Relaxed structures from a DFT study of interstitial H in amorphous In-Ga-Zn oxide (In:Ga:Zn = 3:1:2)

They can include metastable forms and reference structures, such as a clean host or a free molecule. Learned potentials proposed many of the starting structures, and made any amorphous part.

A periodic cell (Ga12HIn36O96Zn24, charge +1), relaxed in HSE06:
169
Lattice="12.8635 0 0 0 12.8635 0 0 0 12.8635" pbc="T T T"
In 9.892 7.782 0.077
Zn 3.101 5.79 0.239
Ga 12.013 9.941 0.179
In 3.647 12.242 0.218
O 12.027 7.983 0.345
Zn 4.142 8.79 0.307
O 6.097 8.846 0.316
O 10.129 9.784 0.297
O 6.294 1.526 0.422
In 12.746 4.594 0.401
O 10.885 3.305 0.506
O 1.366 3.237 0.678
O 4.358 4.111 0.742
O 1.239 6.349 0.735
O 3.007 10.312 0.859
O 3.484 1.247 1.05
Zn 8.288 1.334 1.195
In 6.907 10.647 1.188
O 7.886 3.416 1.258
In 6.334 6.862 1.264
O 4.209 7.072 1.262
In 9.594 4.752 1.391
O 8.461 12.078 1.386
O 8.501 6.828 1.508
O 0.111 0.627 1.608
O 5.296 11.92 1.571
O 0.04 10.448 1.742
Zn 11.574 2.011 1.752
Zn 1.799 1.835 1.921
O 11.564 5.439 2.023
In 12.665 7.285 2.215
Ga 1.781 10.143 2.217
In 5.315 0.991 2.3
O 9.917 1.104 2.54
Ga 4.417 4.281 2.549
O 7.718 9.443 2.661
O 6.045 5.303 2.82
O 10.665 8.153 2.838
Ga 8.845 7.998 2.95
O 1.766 8.466 2.983
Ga 9.262 12.238 2.994
O 2.999 5.173 3.222
In 3.427 7.199 3.208
O 7.173 1.418 3.296
In 7.322 3.532 3.328
In 12.656 12.184 3.279
O 4.852 2.709 3.363
O 12.043 2.892 3.474
O 9.422 4.027 3.46
O 1.795 11.536 3.46
O 10.779 11.457 3.626
O 2.042 2.113 3.769
O 0.158 6.58 4.129
O 5.152 7.784 4.084
Zn 10.986 9.55 4.101
In 11.446 4.949 4.182
O 8.033 11.833 4.307
In 10.267 2.13 4.374
O 8.011 7.352 4.419
Zn 7.446 9.95 4.532
Zn 1.68 5.312 4.613
Zn 3.642 1.992 4.758
Ga 0.555 2.303 4.767
O 12.507 0.632 4.947
In 6.387 6.188 4.925
O 3.995 12.817 5.043
Zn 7.445 0.621 5.097
Ga 2.623 11.572 5.092
O 6.729 4.122 5.215
In 1.144 8.256 5.236
O 12.57 9.689 5.199
O 9.366 9.646 5.265
O 0.394 4.173 5.383
O 2.729 6.87 5.389
O 10.415 6.181 5.563
O 2.83 9.773 5.6
O 9.342 0.873 5.722
Zn 9.571 11.623 5.745
In 4.53 8.583 5.944
O 10.696 3.415 5.971
O 6.255 9.69 6.015
In 9.011 7.847 6.226
O 4.277 2.482 6.538
O 1.243 2.017 6.622
O 5.255 6.687 6.692
O 1.82 11.957 6.735
O 7.925 6.097 6.756
Zn 11.714 6.721 6.829
O 6.543 0.893 6.86
In 6.282 3.147 6.943
In 4.467 0.25 7.042
In 9.468 4.773 7.044
Zn 11.861 9.831 6.994
In 0.043 0.174 7.116
O 0.583 7.351 7.126
O 11.169 11.665 7.133
Zn 3.305 6.337 7.234
In 12.461 3.557 7.255
O 8.369 11.457 7.434
Zn 9.866 1.732 7.479
O 10.641 8.344 7.508
O 8.402 3.077 7.719
O 3.43 8.403 7.936
In 6.748 10.143 7.946
In 2.468 10.328 7.913
O 4.563 11.194 7.904
O 11.745 1.711 7.99
In 2.669 2.833 7.966
O 11.353 5.176 8.015
In 6.644 6.479 8.311
O 7.83 8.4 8.277
Ga 7.511 0.21 8.359
O 3.195 4.833 8.411
O 0.428 9.782 8.495
Ga 9.915 11.675 8.52
O 6.172 4.309 8.67
O 3.57 1.043 8.764
Ga 0.301 7.957 8.846
O 0.874 3.587 8.921
O 9.275 0.48 8.964
O 0.304 12.649 9.349
O 9.106 6.042 9.406
In 9.716 8.322 9.434
O 6.653 11.704 9.366
Zn 7.598 3.163 9.529
O 6.787 1.364 9.716
O 1.624 7.144 9.839
O 10.379 10.463 9.796
Zn 1.614 5.106 9.938
O 5.341 6.588 9.901
Ga 4.798 11.236 9.864
In 12.732 1.98 9.966
Zn 4.57 4.754 9.97
O 11.688 7.517 9.951
In 3.834 7.982 9.96
Zn 12.393 10.896 10.044
O 2.887 10.99 9.95
Zn 2.129 0.041 10.131
O 10.966 3.323 10.124
In 11.102 5.396 10.136
O 5.409 9.486 10.121
Zn 4.878 1.423 10.151
O 1.94 1.878 10.777
O 4.873 3.056 11.13
Zn 7.18 12.769 11.097
In 8.148 5.846 11.217
O 8.121 3.645 11.294
O 2.974 4.988 11.337
O 12.847 5.367 11.327
O 8.531 8.066 11.252
Zn 6.928 9.224 11.336
O 4.855 12.54 11.304
O 0.242 9.594 11.481
In 10.015 2.405 11.634
Zn 2.039 10.261 11.628
O 2.897 8.436 11.742
O 11.999 1.411 11.798
In 0.687 7.413 11.77
O 7.552 11.025 11.976
O 8.857 0.76 12.105
In 2.975 2.986 12.208
O 1.704 12.229 12.161
O 9.979 5.784 12.292
O 11.653 11.671 12.296
O 6.547 5.694 12.449
In 9.554 11.623 12.403
Ga 0.064 0.101 12.642
In 6.313 3.616 12.616
H 5.811 0.951 12.679

A periodic cell (Ga12HIn36O96Zn24, charge +1), relaxed in r2SCAN:
169
Lattice="12.8635 0 0 0 12.8635 0 0 0 12.8635" pbc="T T T"
Ga 11.971 9.982 0.109
In 3.558 12.426 0.125
Zn 3.131 5.849 0.155
O 6.094 8.895 0.214
O 10.081 9.812 0.199
O 6.441 1.492 0.272
O 12.005 8.013 0.298
Zn 4.137 8.881 0.254
In 12.814 4.594 0.39
O 10.919 3.373 0.495
O 1.389 3.156 0.555
O 4.422 4.184 0.742
O 1.259 6.364 0.702
O 2.962 10.375 0.763
O 3.494 1.312 1.217
Zn 8.309 1.402 1.221
In 6.336 6.921 1.22
O 4.199 7.138 1.188
In 6.867 10.691 1.165
O 7.958 3.502 1.255
O 8.468 12.075 1.327
In 9.623 4.839 1.383
O 8.534 6.862 1.443
O 5.238 11.922 1.529
O 0.053 0.667 1.596
O 12.837 10.498 1.684
Zn 11.546 2.066 1.751
Zn 1.751 1.851 1.926
O 11.591 5.492 1.985
In 5.438 1.031 2.122
Ga 1.743 10.209 2.119
In 12.66 7.346 2.18
O 9.926 1.133 2.535
Ga 4.445 4.328 2.556
O 7.674 9.426 2.606
O 6.06 5.376 2.788
O 10.67 8.196 2.82
Ga 8.851 8.021 2.9
O 1.714 8.521 2.898
Ga 9.212 12.27 2.96
In 3.403 7.254 3.134
O 2.984 5.206 3.167
In 12.59 12.192 3.243
O 7.242 1.435 3.271
O 4.954 2.746 3.3
In 7.347 3.567 3.31
O 12.057 2.98 3.44
O 1.75 11.592 3.382
O 9.46 4.079 3.461
O 10.713 11.484 3.646
O 2.047 2.201 3.75
O 5.138 7.847 4.017
O 0.133 6.627 4.111
Zn 10.948 9.578 4.095
In 11.414 5.005 4.178
O 7.969 11.839 4.268
In 10.301 2.141 4.392
O 8.029 7.353 4.366
Zn 7.414 9.944 4.471
Zn 3.711 1.962 4.609
Zn 1.675 5.352 4.566
Ga 0.546 2.384 4.721
O 12.413 0.725 4.866
In 6.364 6.231 4.875
Ga 2.598 11.604 5.008
O 3.977 12.831 4.992
Zn 7.401 0.63 5.087
O 6.707 4.157 5.166
In 1.113 8.32 5.162
O 9.33 9.669 5.25
O 12.545 9.78 5.161
O 2.706 6.93 5.308
O 0.397 4.248 5.392
O 2.782 9.803 5.509
O 10.406 6.22 5.605
O 9.298 0.88 5.702
Zn 9.514 11.637 5.72
In 4.483 8.615 5.897
O 10.683 3.468 5.989
O 6.252 9.67 5.961
In 8.996 7.851 6.203
O 4.27 2.494 6.419
O 1.163 2.054 6.569
O 5.181 6.699 6.637
O 1.718 11.969 6.622
O 7.883 6.085 6.702
Zn 11.767 6.747 6.783
O 6.532 0.904 6.885
In 6.275 3.152 6.87
In 12.845 0.184 6.979
In 4.445 0.257 7.002
Zn 11.825 9.865 6.956
In 9.476 4.825 7.148
O 0.615 7.415 7.094
O 11.138 11.692 7.121
Zn 3.176 6.399 7.183
In 12.474 3.557 7.259
Zn 9.737 1.743 7.445
O 8.369 11.468 7.429
O 10.666 8.367 7.481
O 8.353 3.107 7.734
O 4.385 11.155 7.746
In 2.679 2.878 7.804
In 2.356 10.336 7.823
O 11.633 1.675 7.861
O 3.338 8.397 7.864
In 6.771 10.111 7.882
O 11.478 5.219 8.03
In 6.574 6.485 8.236
O 7.865 8.373 8.2
O 3.054 4.885 8.36
Ga 7.434 0.2 8.457
O 0.348 9.825 8.49
Ga 9.883 11.718 8.512
O 6.091 4.316 8.589
O 3.483 1.099 8.68
Ga 0.271 7.983 8.827
O 9.22 0.515 8.992
O 0.929 3.323 9.058
O 6.467 11.687 9.203
O 9.123 6.015 9.299
O 0.329 12.713 9.343
In 9.717 8.367 9.386
Zn 7.468 3.183 9.516
Ga 4.713 11.094 9.675
O 6.685 1.351 9.813
In 12.435 1.852 9.804
O 1.591 7.118 9.797
O 10.33 10.528 9.828
Zn 4.531 4.779 9.937
Zn 1.559 5.034 9.94
O 5.311 6.574 9.871
In 3.773 7.952 9.887
O 5.442 9.375 9.892
O 2.817 10.961 9.885
O 10.865 3.334 9.995
O 11.67 7.559 9.961
Zn 2.132 0.035 10.123
Zn 4.762 1.538 10.149
In 11.094 5.428 10.142
Zn 12.372 10.934 10.067
O 5.015 3.24 11.059
In 8.101 5.879 11.113
O 8.135 3.67 11.233
O 8.486 8.103 11.162
Zn 6.885 9.274 11.242
O 3.236 1.133 11.316
O 2.929 4.917 11.328
O 12.853 5.354 11.291
O 0.228 9.615 11.443
O 4.909 11.845 11.432
Zn 7.114 0.498 11.551
In 10.007 2.548 11.645
Zn 2.039 10.275 11.631
In 0.682 7.433 11.738
O 2.888 8.426 11.702
H 5.809 11.527 11.698
O 12.109 1.545 11.779
O 7.407 11.179 11.893
O 8.998 0.843 12.155
O 9.969 5.802 12.174
In 9.475 11.628 12.247
O 11.595 11.716 12.178
O 1.561 12.191 12.158
In 3.189 2.966 12.332
O 6.566 5.723 12.424
Ga 12.851 0.125 12.644
In 6.389 3.612 12.627
In 9.877 7.802 12.843

A periodic cell (Ga12HIn36O96Zn24, charge +1), relaxed in HSE06:
169
Lattice="12.8635 0 0 0 12.8635 0 0 0 12.8635" pbc="T T T"
In 9.866 7.812 0.003
Ga 11.968 9.986 0.115
In 3.558 12.428 0.119
Zn 3.111 5.852 0.158
O 6.098 8.898 0.231
O 10.081 9.814 0.207
O 6.453 1.519 0.277
O 11.993 8.017 0.3
Zn 4.135 8.88 0.259
In 12.811 4.594 0.376
O 10.923 3.372 0.497
O 1.399 3.181 0.554
O 4.433 4.178 0.735
O 1.233 6.372 0.676
O 2.97 10.385 0.775
O 3.494 1.305 1.207
Zn 8.304 1.429 1.246
In 6.327 6.905 1.192
O 4.202 7.134 1.194
In 6.851 10.696 1.182
O 7.951 3.538 1.261
In 9.63 4.841 1.383
O 8.51 6.875 1.448
O 8.453 12.075 1.36
O 5.247 11.949 1.52
O 0.056 0.669 1.589
O 12.851 10.495 1.679
Zn 11.544 2.062 1.758
Zn 1.758 1.865 1.919
O 11.595 5.477 1.982
In 5.437 1.057 2.1
Ga 1.748 10.2 2.126
In 12.649 7.334 2.168
O 9.92 1.136 2.543
Ga 4.444 4.331 2.546
O 7.66 9.445 2.623
O 6.051 5.386 2.786
O 10.645 8.186 2.807
Ga 8.824 8.03 2.906
O 1.725 8.51 2.894
Ga 9.225 12.273 2.975
In 3.407 7.254 3.139
O 2.991 5.218 3.152
In 12.602 12.197 3.229
O 7.23 1.467 3.27
O 4.937 2.746 3.288
In 7.339 3.591 3.307
O 1.741 11.568 3.401
O 12.036 2.971 3.453
O 9.453 4.083 3.458
O 10.733 11.481 3.623
O 2.039 2.232 3.746
O 5.117 7.847 4.042
O 0.133 6.62 4.085
Zn 10.946 9.571 4.081
In 11.425 5.003 4.169
O 7.987 11.849 4.281
In 10.27 2.172 4.378
O 8.014 7.354 4.377
Zn 1.669 5.343 4.546
Zn 7.412 9.958 4.494
Zn 3.7 1.961 4.61
Ga 0.538 2.377 4.717
O 12.451 0.705 4.857
In 6.352 6.244 4.872
Ga 2.579 11.591 5.029
O 3.94 12.834 5.026
Zn 7.414 0.642 5.083
O 6.695 4.175 5.162
In 1.116 8.293 5.165
O 9.327 9.652 5.244
O 12.533 9.716 5.166
O 2.698 6.909 5.311
O 0.383 4.243 5.384
O 2.779 9.79 5.521
O 10.411 6.199 5.588
O 9.309 0.891 5.681
Zn 9.522 11.63 5.719
In 4.481 8.624 5.91
O 10.677 3.451 5.991
O 6.231 9.691 5.981
In 9.008 7.835 6.193
O 4.274 2.504 6.42
O 1.16 2.059 6.566
O 5.196 6.715 6.634
O 1.675 11.934 6.626
O 7.903 6.086 6.721
Zn 11.75 6.731 6.8
O 6.531 0.917 6.888
In 6.271 3.168 6.864
In 12.838 0.185 6.967
In 4.455 0.271 7.009
Zn 11.83 9.849 6.96
In 9.476 4.808 7.118
O 0.607 7.392 7.091
O 11.144 11.685 7.108
In 12.47 3.546 7.247
Zn 3.194 6.396 7.186
Zn 9.741 1.741 7.433
O 8.375 11.462 7.421
O 10.655 8.345 7.475
O 8.351 3.109 7.721
In 2.672 2.874 7.795
In 2.36 10.34 7.833
O 4.356 11.186 7.758
O 11.642 1.67 7.858
O 3.34 8.405 7.876
In 6.805 10.102 7.884
O 11.453 5.187 8.019
In 6.575 6.486 8.229
O 7.869 8.364 8.204
O 3.057 4.866 8.35
Ga 7.432 0.201 8.455
O 0.366 9.802 8.482
Ga 9.887 11.708 8.498
O 6.106 4.321 8.578
O 3.494 1.121 8.673
Ga 0.293 7.967 8.818
O 9.218 0.501 8.969
O 0.917 3.322 9.041
O 6.468 11.677 9.175
O 9.145 6.026 9.335
In 9.728 8.348 9.383
O 0.328 12.719 9.351
Zn 7.471 3.179 9.513
Ga 4.719 11.09 9.669
O 6.693 1.34 9.822
In 12.438 1.852 9.795
O 5.29 6.58 9.833
O 1.594 7.115 9.812
O 10.363 10.493 9.767
Zn 4.531 4.782 9.93
Zn 1.564 5.026 9.943
O 11.685 7.54 9.94
In 3.783 7.971 9.891
O 5.452 9.381 9.905
O 2.822 10.956 9.891
O 10.872 3.327 10.014
Zn 12.375 10.911 10.041
Zn 2.135 0.025 10.132
In 11.097 5.415 10.124
Zn 4.762 1.548 10.152
O 5.025 3.247 11.058
In 8.138 5.876 11.135
O 8.149 3.671 11.232
O 8.508 8.106 11.169
O 3.234 1.144 11.319
O 2.925 4.899 11.334
O 12.835 5.352 11.286
Zn 6.901 9.284 11.261
O 4.913 11.857 11.423
O 0.221 9.615 11.452
Zn 7.136 0.506 11.566
Zn 2.037 10.268 11.636
In 10.021 2.547 11.654
In 0.645 7.432 11.724
O 2.901 8.431 11.695
H 5.805 11.542 11.698
O 12.119 1.538 11.764
O 7.417 11.196 11.919
O 9.014 0.857 12.186
O 9.973 5.814 12.212
O 11.575 11.723 12.213
O 1.565 12.191 12.162
In 3.196 2.969 12.331
In 9.469 11.648 12.335
O 6.575 5.726 12.399
Ga 12.851 0.121 12.636
In 6.397 3.622 12.614

A periodic cell (Ga12HIn36O96Zn24, charge -1), relaxed in r2SCAN:
169
Lattice="12.8635 0 0 0 12.8635 0 0 0 12.8635" pbc="T T T"
In 9.89 7.79 0.036
Ga 12.008 9.967 0.139
In 3.616 12.309 0.15
Zn 3.116 5.782 0.225
O 10.135 9.789 0.241
O 6.429 1.47 0.282
O 12.037 7.997 0.327
Zn 4.166 8.781 0.298
In 12.738 4.597 0.387
O 6.117 8.805 0.426
O 10.893 3.318 0.491
O 1.362 3.253 0.665
O 4.372 4.119 0.734
O 1.255 6.336 0.748
O 2.994 10.311 0.785
O 3.436 1.36 0.921
Zn 8.294 1.355 1.217
O 7.924 3.456 1.28
In 6.351 6.82 1.301
O 4.201 7.05 1.259
In 9.608 4.769 1.386
In 6.793 10.627 1.436
O 8.373 12.119 1.428
O 8.565 6.798 1.499
O 5.187 12.011 1.478
O 0.121 0.648 1.591
Zn 11.567 2.022 1.74
O 0.06 10.473 1.694
Zn 1.796 1.865 1.909
O 11.574 5.457 2.002
In 5.394 1.089 2.082
In 12.709 7.291 2.213
Ga 1.8 10.152 2.174
Ga 4.434 4.271 2.542
O 9.959 1.075 2.559
O 8.232 9.565 2.583
O 6.066 5.277 2.842
O 10.81 8.092 2.914
Ga 8.981 7.96 2.951
O 1.762 8.477 2.967
Ga 9.262 12.177 2.988
O 3.01 5.145 3.239
In 3.422 7.189 3.201
H 5.898 10.343 3.203
In 12.67 12.194 3.249
O 7.19 1.421 3.327
O 4.855 2.679 3.319
In 7.39 3.519 3.349
O 12.109 2.912 3.444
O 1.812 11.535 3.438
O 9.485 4.019 3.468
O 10.813 11.434 3.576
O 2.067 2.012 3.765
O 0.203 6.544 4.14
O 5.171 7.729 4.075
Zn 10.994 9.565 4.114
In 11.448 4.948 4.17
Zn 7.235 10.032 4.279
In 10.372 2.047 4.405
O 8.012 7.347 4.351
O 8.075 11.851 4.373
Zn 1.717 5.298 4.644
Zn 3.704 1.907 4.713
Ga 0.595 2.302 4.766
O 12.439 0.673 4.928
In 6.409 6.162 4.934
Zn 7.46 0.648 5.13
Ga 2.638 11.545 5.077
O 4.019 12.77 5.063
O 6.777 4.089 5.24
In 1.139 8.246 5.24
O 12.6 9.724 5.208
O 9.426 9.681 5.294
O 0.45 4.151 5.401
O 2.745 6.873 5.397
O 10.392 6.21 5.535
O 2.849 9.744 5.585
O 9.349 0.889 5.784
Zn 9.515 11.607 5.792
O 10.727 3.455 5.93
In 4.562 8.562 5.939
O 6.377 9.548 5.973
In 8.936 7.92 6.203
O 4.289 2.451 6.509
O 1.252 1.97 6.62
O 7.906 6.122 6.716
O 5.253 6.651 6.708
O 1.792 11.918 6.705
Zn 11.677 6.75 6.799
O 6.582 0.857 6.956
In 6.294 3.096 6.957
In 9.451 4.787 7.001
Zn 11.807 9.832 6.97
In 0.036 0.163 7.107
In 4.508 0.201 7.053
O 0.563 7.323 7.125
Zn 3.312 6.328 7.244
O 11.169 11.678 7.151
In 12.442 3.583 7.251
Zn 9.84 1.715 7.535
O 10.617 8.347 7.514
O 8.402 11.478 7.498
O 8.421 3.086 7.746
O 3.435 8.359 7.937
In 6.769 10.172 7.873
In 2.442 10.283 7.895
O 4.55 11.101 7.867
O 11.733 1.719 7.975
In 2.678 2.81 7.958
O 11.322 5.211 8.013
In 6.667 6.468 8.331
O 7.806 8.41 8.283
O 3.204 4.823 8.411
O 0.387 9.773 8.476
Ga 7.503 0.173 8.566
Ga 9.943 11.699 8.569
O 3.567 0.999 8.741
O 6.176 4.291 8.672
Ga 0.251 7.951 8.841
O 0.871 3.611 8.893
O 9.305 0.498 9.051
O 0.298 12.646 9.338
O 9.023 6.062 9.372
In 9.675 8.347 9.438
O 6.608 11.604 9.376
Zn 7.588 3.139 9.546
O 6.779 1.347 9.848
O 1.604 7.144 9.811
O 10.384 10.457 9.825
In 12.746 1.989 9.943
Zn 1.602 5.106 9.929
O 5.351 6.564 9.928
O 2.846 10.95 9.924
Ga 4.787 11.183 9.866
Zn 4.574 4.739 9.969
O 11.65 7.529 9.968
In 3.804 7.938 9.988
Zn 12.398 10.905 10.045
Zn 2.138 0.026 10.106
O 10.968 3.332 10.089
In 11.061 5.412 10.148
Zn 4.846 1.419 10.154
O 5.292 9.453 10.331
O 1.97 1.899 10.692
O 4.857 3.079 11.084
In 8.088 5.865 11.208
O 4.746 12.539 11.213
O 8.145 3.657 11.283
O 2.961 5.006 11.325
O 12.854 5.372 11.304
O 8.47 8.099 11.261
Zn 6.897 9.313 11.441
O 0.246 9.616 11.451
In 10.024 2.399 11.611
Zn 2.057 10.247 11.638
Zn 6.849 0.154 11.665
O 12.042 1.464 11.798
In 0.709 7.417 11.777
O 2.846 8.365 11.791
O 7.397 11.106 12.096
O 1.671 12.243 12.113
O 8.922 0.781 12.175
In 2.986 2.97 12.203
O 9.987 5.797 12.209
O 11.611 11.701 12.281
In 9.445 11.617 12.419
O 6.528 5.644 12.48
Ga 0.038 0.103 12.632
In 6.341 3.524 12.607

A periodic cell (Ga12HIn36O96Zn24, charge -1), relaxed in HSE06:
169
Lattice="12.8635 0 0 0 12.8635 0 0 0 12.8635" pbc="T T T"
In 9.878 7.796 0.096
In 3.607 12.317 0.142
Zn 3.083 5.792 0.227
Ga 11.991 9.979 0.161
O 6.443 1.498 0.278
O 12.025 8.008 0.325
Zn 4.144 8.781 0.301
O 10.114 9.789 0.268
In 12.732 4.594 0.372
O 6.106 8.819 0.427
O 10.896 3.309 0.503
O 1.376 3.284 0.664
O 4.388 4.128 0.731
O 1.219 6.351 0.707
O 3.001 10.328 0.795
O 3.438 1.361 0.912
Zn 8.293 1.371 1.234
O 7.911 3.489 1.293
In 6.338 6.813 1.269
O 4.203 7.051 1.263
In 9.613 4.766 1.401
In 6.776 10.641 1.397
O 5.208 12.047 1.431
O 8.516 6.824 1.539
O 8.345 12.116 1.457
O 0.133 0.654 1.599
O 0.071 10.439 1.718
Zn 11.555 2.002 1.751
Zn 1.799 1.883 1.903
O 11.583 5.439 2.004
In 5.394 1.115 2.05
In 12.705 7.279 2.189
Ga 1.814 10.142 2.187
Ga 4.444 4.29 2.535
O 9.934 1.065 2.571
O 8.115 9.581 2.657
O 10.755 8.096 2.847
O 6.067 5.303 2.854
Ga 8.926 7.998 2.975
O 1.803 8.465 2.961
Ga 9.242 12.16 3.01
O 3.024 5.166 3.227
In 3.454 7.197 3.217
H 5.699 10.415 3.15
In 12.683 12.187 3.241
O 7.176 1.434 3.335
O 4.858 2.689 3.296
In 7.38 3.529 3.353
O 1.821 11.53 3.443
O 12.092 2.893 3.454
O 9.479 4.007 3.471
O 10.82 11.43 3.513
O 2.07 2.052 3.763
Zn 11.065 9.563 4.02
O 0.202 6.555 4.106
O 5.181 7.747 4.109
In 11.47 4.928 4.151
Zn 6.95 10.121 4.222
In 10.354 2.046 4.394
O 8.037 7.4 4.431
O 8.06 11.799 4.398
Zn 1.707 5.302 4.617
Zn 3.713 1.904 4.699
Ga 0.591 2.289 4.761
O 12.469 0.647 4.919
In 6.435 6.191 4.947
Zn 7.461 0.63 5.125
Ga 2.637 11.539 5.085
O 4.012 12.774 5.082
O 6.793 4.119 5.244
In 1.155 8.231 5.241
O 12.653 9.712 5.159
O 0.431 4.151 5.386
O 2.751 6.862 5.393
O 10.414 6.156 5.51
O 9.76 9.673 5.483
O 2.861 9.744 5.595
O 9.353 0.863 5.758
Zn 9.501 11.599 5.804
O 10.725 3.392 5.944
In 4.556 8.566 5.967
O 6.348 9.587 5.995
In 8.976 7.934 6.242
O 4.304 2.464 6.495
O 1.245 1.98 6.612
O 5.275 6.665 6.707
O 1.798 11.922 6.707
O 7.946 6.13 6.756
Zn 11.689 6.683 6.797
Zn 11.631 9.79 6.818
In 6.297 3.111 6.95
In 9.457 4.754 6.943
O 6.577 0.864 6.957
In 0.041 0.145 7.111
In 4.509 0.21 7.059
O 0.573 7.276 7.1
In 12.453 3.548 7.243
Zn 3.323 6.33 7.245
O 11.191 11.68 7.18
Zn 9.852 1.706 7.515
O 8.404 11.467 7.508
O 10.643 8.236 7.577
O 8.421 3.082 7.726
In 2.682 2.815 7.927
O 3.437 8.368 7.94
In 6.784 10.169 7.892
In 2.434 10.29 7.893
O 4.533 11.123 7.876
O 11.75 1.702 7.984
O 11.308 5.151 7.996
In 6.666 6.471 8.329
O 7.821 8.413 8.286
O 3.21 4.807 8.392
O 0.406 9.743 8.426
Ga 7.5 0.176 8.561
Ga 9.949 11.694 8.572
O 3.575 1.035 8.727
O 6.194 4.298 8.659
Ga 0.259 7.939 8.796
O 0.882 3.593 8.885
O 9.298 0.491 9.03
O 0.313 12.637 9.332
O 9.081 6.083 9.441
O 6.599 11.612 9.361
Zn 7.596 3.14 9.54
In 9.699 8.322 9.475
O 1.6 7.142 9.804
O 10.406 10.431 9.794
O 6.785 1.344 9.852
In 12.76 1.98 9.942
Zn 1.606 5.102 9.927
O 5.322 6.576 9.886
Zn 12.429 10.842 9.941
O 2.841 10.943 9.924
Ga 4.778 11.184 9.859
Zn 4.569 4.745 9.962
O 11.698 7.508 9.983
In 3.8 7.96 9.985
Zn 2.136 0.021 10.118
O 10.982 3.322 10.112
In 11.078 5.393 10.116
Zn 4.847 1.425 10.156
O 5.304 9.46 10.315
O 1.97 1.885 10.721
O 4.863 3.088 11.086
In 8.139 5.857 11.247
O 4.731 12.539 11.206
O 8.158 3.659 11.282
O 2.957 4.994 11.328
O 12.835 5.356 11.297
O 8.49 8.101 11.287
Zn 6.907 9.317 11.442
O 0.214 9.644 11.459
In 10.044 2.395 11.626
Zn 2.036 10.244 11.641
Zn 6.861 0.17 11.663
In 0.644 7.424 11.732
O 12.048 1.448 11.782
O 2.84 8.375 11.775
O 7.414 11.119 12.097
O 1.664 12.236 12.13
O 8.941 0.793 12.207
In 2.99 2.979 12.199
O 9.985 5.805 12.296
O 11.57 11.728 12.416
O 6.539 5.652 12.455
In 9.442 11.634 12.489
Ga 0.035 0.102 12.64
In 6.347 3.539 12.595
